Relaxed structures: Pnnm OsAs2(010) on I-42d CuInSe2(103)

4 cells of OsAs2(010) on 1 of CuInSe2(103), with [001] along [010]; the film is strained by −3.5% and −4.4% in the plane and +1.6% along its normal. The learned potential PET-MAD placed the film on the substrate, for up to three pairs of terminations. DFT then relaxed up to 6 Å on each side of the interface, with the rest of the substrate held and the rest of the film rigid, and the same atoms of each slab alone.

The interface (64 As, 14 Cu, 14 In, 32 Os and 28 Se atoms), relaxed in r2SCAN+rVV10:
152
Lattice="5.7861 0 0 -2.893 10.4423 0 0 0 60.48" pbc="T T F"
Se 1.65 6.345 6.778
Se 1.608 2.144 7.601
In 0.486 4.49 7.837
Se -1.49 8.426 8.505
In 0.384 0.287 8.831
Cu 2.697 6.506 8.877
Se 4.181 4.542 9.395
Cu 2.765 2.543 9.676
Se 4.184 0.664 10.386
In -0.015 8.8 10.595
Se 1.637 6.852 11.041
In -0.037 4.88 11.447
Se 1.446 2.746 11.721
Cu -0.003 0.86 12.197
Se -1.621 9.291 12.641
Cu 2.893 7.282 13.043
Se -1.446 5.418 13.542
In 2.893 3.263 13.847
Se 4.514 1.254 14.249
In 0 9.687 14.652
Se 1.446 7.532 14.957
Cu 0 5.668 15.456
Se 1.272 3.658 15.858
Cu 0 1.649 16.26
Se -1.446 10.227 16.76
In 2.893 8.072 17.065
Se -1.272 6.063 17.467
In 2.893 4.053 17.869
Se 4.34 1.898 18.174
Cu 2.893 0.034 18.673
Se 1.272 8.467 19.075
Cu 0 6.458 19.478
Se 1.446 4.593 19.977
In 0 2.439 20.282
Se 1.621 0.429 20.684
In 2.893 8.862 21.086
Se -1.446 6.707 21.391
Cu 2.893 4.843 21.891
Se 4.165 2.834 22.293
Cu 2.893 0.824 22.695
Se 1.446 9.402 23.194
In 0 7.248 23.499
Se 1.663 5.276 23.914
In 0.045 3.284 24.221
Se 1.423 1.116 24.54
Cu 2.931 9.688 25.149
Se -1.643 7.633 25.55
Cu 2.773 5.7 26.05
Se 4.383 3.863 26.308
In 3.156 1.559 26.497
Se 1.068 9.593 26.638
Cu 5.659 0.3 27.579
Cu 0.558 4.121 27.721
Se 1.468 6.34 27.944
In -1.106 7.28 28.243
Se 1.329 1.893 28.35
As 3.143 4.372 29.773
As 3.082 9.611 29.793
As 0.182 9.583 29.856
As 0.128 4.389 30.002
Os 1.647 0.949 30.746
Os 4.527 0.88 30.836
Os 1.652 6.063 30.752
Os -1.276 6.18 30.792
As 3.113 2.717 31.58
As 0.214 7.898 31.593
As 3.053 7.925 31.57
As 0.184 2.616 31.675
As 1.652 0.072 33
As 4.527 0.084 33.032
As -1.26 5.319 33.031
As 1.648 5.304 33.001
Os 0.192 3.555 33.889
Os 3.086 3.551 33.891
Os 0.195 8.764 33.888
Os 3.085 8.778 33.874
As 1.643 1.792 34.736
As 1.643 7.012 34.736
As 4.528 1.811 34.753
As -1.257 7.027 34.754
As 0.194 4.41 36.167
As 3.087 4.41 36.167
As 0.194 9.631 36.167
As 3.087 9.631 36.167
Os 1.638 0.942 37.035
Os 4.531 0.942 37.035
Os -1.255 6.163 37.035
Os 1.638 6.163 37.035
As 0.192 2.699 37.89
As 3.085 2.699 37.89
As 0.192 7.92 37.89
As 3.085 7.92 37.89
As 1.639 0.085 39.322
As 4.532 0.085 39.322
As -1.254 5.306 39.322
As 1.639 5.306 39.322
Os 0.194 3.549 40.175
Os 3.087 3.549 40.175
Os 0.194 8.77 40.175
Os 3.087 8.77 40.175
As 1.64 1.797 41.043
As 4.533 1.797 41.043
As -1.253 7.019 41.043
As 1.64 7.019 41.043
As 0.194 4.41 42.46
As 3.087 4.41 42.46
As 0.194 9.631 42.46
As 3.087 9.631 42.46
Os 1.638 0.942 43.328
Os 4.531 0.942 43.328
Os -1.255 6.163 43.328
Os 1.638 6.163 43.328
As 0.192 2.699 44.183
As 3.085 2.699 44.183
As 0.192 7.92 44.183
As 3.085 7.92 44.183
As 1.639 0.085 45.614
As 4.532 0.085 45.614
As -1.254 5.306 45.614
As 1.639 5.306 45.614
Os 0.194 3.549 46.468
Os 3.087 3.549 46.468
Os 0.194 8.77 46.468
Os 3.087 8.77 46.468
As 1.64 1.797 47.335
As 4.533 1.797 47.335
As -1.253 7.019 47.335
As 1.64 7.019 47.335
As 0.197 4.421 48.739
As 3.09 4.421 48.739
As 0.197 9.642 48.739
As 3.09 9.642 48.739
Os 1.641 0.937 49.61
Os 4.534 0.937 49.61
Os -1.252 6.158 49.61
Os 1.641 6.158 49.61
As 0.195 2.705 50.455
As 3.088 2.705 50.455
As 0.195 7.927 50.455
As 3.088 7.927 50.455
As 1.639 0.075 51.932
As 4.532 0.075 51.932
As -1.254 5.296 51.932
As 1.639 5.296 51.932
Os 0.194 3.48 52.635
Os 3.087 3.48 52.635
Os 0.194 8.701 52.635
Os 3.087 8.701 52.635
As 1.637 1.811 53.751
As 4.53 1.811 53.751
As -1.256 7.032 53.751
As 1.637 7.032 53.751

The strained slab of Pnnm OsAs2(010) alone (64 As and 32 Os atoms), relaxed in r2SCAN+rVV10:
96
Lattice="5.7861 0 0 -2.893 10.4423 0 0 0 38.4" pbc="T T F"
As 0.162 4.423 7.188
As 3.055 4.423 7.188
As 0.162 9.644 7.188
As 3.055 9.644 7.188
Os 1.609 0.9 8.301
Os 4.502 0.9 8.301
Os -1.284 6.122 8.301
Os 1.609 6.122 8.301
As 0.163 2.726 9.01
As 3.056 2.726 9.01
As 0.163 7.947 9.01
As 3.056 7.947 9.01
As 1.61 0.114 10.481
As 4.503 0.114 10.481
As -1.283 5.335 10.481
As 1.61 5.335 10.481
Os 0.163 3.582 11.333
Os 3.056 3.582 11.333
Os 0.163 8.804 11.333
Os 3.056 8.804 11.333
As 1.609 1.841 12.198
As 4.503 1.841 12.198
As -1.284 7.062 12.198
As 1.609 7.062 12.198
As 0.165 4.438 13.615
As 3.058 4.438 13.615
As 0.165 9.659 13.615
As 3.058 9.659 13.615
Os 1.609 0.97 14.483
Os 4.503 0.97 14.483
Os -1.284 6.191 14.483
Os 1.609 6.191 14.483
As 0.164 2.727 15.338
As 3.056 2.727 15.338
As 0.163 7.948 15.338
As 3.057 7.948 15.338
As 1.61 0.113 16.77
As 4.503 0.113 16.77
As -1.283 5.335 16.77
As 1.61 5.335 16.77
Os 0.166 3.577 17.624
Os 3.059 3.577 17.624
Os 0.166 8.799 17.624
Os 3.059 8.799 17.624
As 1.611 1.825 18.491
As 4.505 1.825 18.491
As -1.282 7.047 18.491
As 1.611 7.047 18.491
As 0.165 4.438 19.908
As 3.058 4.438 19.908
As 0.165 9.659 19.908
As 3.058 9.659 19.908
Os 1.609 0.97 20.776
Os 4.503 0.97 20.776
Os -1.284 6.191 20.776
Os 1.609 6.191 20.776
As 0.164 2.727 21.631
As 3.056 2.727 21.631
As 0.163 7.948 21.631
As 3.057 7.948 21.631
As 1.61 0.113 23.062
As 4.503 0.113 23.062
As -1.283 5.335 23.062
As 1.61 5.335 23.062
Os 0.166 3.577 23.916
Os 3.059 3.577 23.916
Os 0.166 8.799 23.916
Os 3.059 8.799 23.916
As 1.611 1.825 24.783
As 4.505 1.825 24.783
As -1.282 7.047 24.783
As 1.611 7.047 24.783
As 0.168 4.449 26.187
As 3.061 4.449 26.187
As 0.168 9.67 26.187
As 3.061 9.67 26.187
Os 1.612 0.965 27.058
Os 4.505 0.965 27.058
Os -1.281 6.186 27.058
Os 1.612 6.186 27.058
As 0.167 2.733 27.903
As 3.06 2.733 27.903
As 0.167 7.955 27.903
As 3.06 7.955 27.903
As 1.61 0.103 29.38
As 4.503 0.103 29.38
As -1.283 5.324 29.38
As 1.61 5.324 29.38
Os 0.165 3.508 30.083
Os 3.058 3.508 30.083
Os 0.165 8.729 30.083
Os 3.058 8.729 30.083
As 1.608 1.839 31.2
As 4.501 1.839 31.2
As -1.285 7.06 31.2
As 1.608 7.06 31.2

The interface (64 As, 14 Cu, 14 In, 32 Os and 28 Se atoms), relaxed in r2SCAN+rVV10:
152
Lattice="5.7861 0 0 -2.893 10.4423 0 0 0 60.48" pbc="T T F"
Se 4.511 4.413 6.612
Se 4.524 0.731 7.407
Cu 2.993 5.796 7.476
Cu 3.323 2.751 7.823
In 0.45 9.316 8.552
Se 1.503 6.925 8.728
In -0.106 4.821 8.849
Se 1.427 2.701 9.254
Cu 5.545 0.83 9.56
Se -1.619 9.345 10.12
Cu 2.996 7.281 10.611
Se -1.421 5.368 11.064
In 2.863 3.25 11.348
Se 4.518 1.246 11.734
In 0 9.687 12.17
Se 1.446 7.532 12.475
Cu 0 5.668 12.974
Se 1.272 3.658 13.376
Cu 0 1.649 13.779
Se -1.446 10.227 14.278
In 2.893 8.072 14.583
Se -1.272 6.063 14.985
In 2.893 4.053 15.387
Se 4.34 1.898 15.692
Cu 2.893 0.034 16.192
Se 1.272 8.467 16.594
Cu 0 6.458 16.996
Se 1.446 4.593 17.495
In 0 2.439 17.8
Se 1.621 0.429 18.202
In 2.893 8.862 18.605
Se -1.446 6.707 18.91
Cu 2.893 4.843 19.409
Se 4.165 2.834 19.811
Cu 2.893 0.824 20.213
Se 1.446 9.402 20.713
In 0 7.248 21.018
Se 1.621 5.238 21.42
In 0 3.229 21.822
Se 1.446 1.074 22.127
Cu 2.893 9.652 22.626
Se -1.621 7.643 23.029
Cu 2.884 5.626 23.467
Se 4.383 3.792 23.998
In 2.888 1.652 24.182
Se 1.62 10.09 24.583
In 0.065 8.031 24.992
Se 1.464 5.866 25.428
Cu -0.047 4.089 26.038
Se 1.247 2.03 26.186
Cu -2.803 10.424 26.55
Se -1.369 8.588 27.01
In 2.952 6.521 27.491
In 3.308 1.862 27.746
Se 4.401 4.394 28.08
Se 1.41 10.009 28.337
As -0.054 7.489 29.925
As 0.013 2.292 29.954
As 2.786 7.481 30.068
As 2.741 2.308 30.226
Os 4.306 3.987 30.95
Os 1.384 9.287 30.92
Os -1.51 9.201 30.992
Os 1.345 4.076 31.092
As -0.045 0.614 31.728
As 2.814 0.539 31.822
As 2.855 5.791 31.786
As -0.094 5.874 31.766
As 4.282 3.211 33.185
As -1.514 8.445 33.202
As 1.379 8.438 33.167
As 1.381 3.233 33.253
Os -0.069 1.464 34.059
Os 2.834 1.46 34.072
Os -0.071 6.695 34.07
Os 2.83 6.695 34.058
As 4.275 4.934 34.914
As 1.38 4.965 34.947
As 1.386 10.143 34.914
As -1.516 10.167 34.927
As -0.064 2.326 36.345
As 2.829 2.326 36.345
As -0.064 7.547 36.345
As 2.829 7.547 36.345
Os 1.381 4.079 37.213
Os 4.274 4.079 37.213
Os -1.512 9.3 37.213
Os 1.381 9.3 37.213
As -0.066 0.614 38.068
As 2.828 0.614 38.068
As -0.066 5.836 38.068
As 2.828 5.836 38.068
As 1.381 3.222 39.499
As 4.274 3.222 39.499
As -1.512 8.443 39.499
As 1.381 8.443 39.499
Os -0.063 1.465 40.353
Os 2.83 1.465 40.353
Os -0.063 6.686 40.353
Os 2.83 6.686 40.353
As 1.383 4.934 41.22
As 4.276 4.934 41.22
As -1.511 10.155 41.22
As 1.383 10.155 41.22
As -0.064 2.326 42.637
As 2.829 2.326 42.637
As -0.064 7.547 42.637
As 2.829 7.547 42.637
Os 1.381 4.079 43.505
Os 4.274 4.079 43.505
Os -1.512 9.3 43.505
Os 1.381 9.3 43.505
As -0.066 0.614 44.36
As 2.828 0.614 44.36
As -0.066 5.836 44.36
As 2.828 5.836 44.36
As 1.381 3.222 45.792
As 4.274 3.222 45.792
As -1.512 8.443 45.792
As 1.381 8.443 45.792
Os -0.063 1.465 46.646
Os 2.83 1.465 46.646
Os -0.063 6.686 46.646
Os 2.83 6.686 46.646
As 1.383 4.934 47.513
As 4.276 4.934 47.513
As -1.511 10.155 47.513
As 1.383 10.155 47.513
As -0.061 2.337 48.917
As 2.832 2.337 48.917
As -0.061 7.558 48.917
As 2.832 7.558 48.917
Os 1.383 4.074 49.788
Os 4.276 4.074 49.788
Os -1.51 9.295 49.788
Os 1.383 9.295 49.788
As -0.062 0.621 50.632
As 2.831 0.621 50.632
As -0.062 5.842 50.632
As 2.831 5.842 50.632
As 1.381 3.212 52.11
As 4.274 3.212 52.11
As -1.512 8.433 52.11
As 1.381 8.433 52.11
Os -0.064 1.396 52.813
Os 2.829 1.396 52.813
Os -0.064 6.617 52.813
Os 2.829 6.617 52.813
As 1.379 4.948 53.929
As 4.272 4.948 53.929
As -1.514 10.169 53.929
As 1.379 10.169 53.929
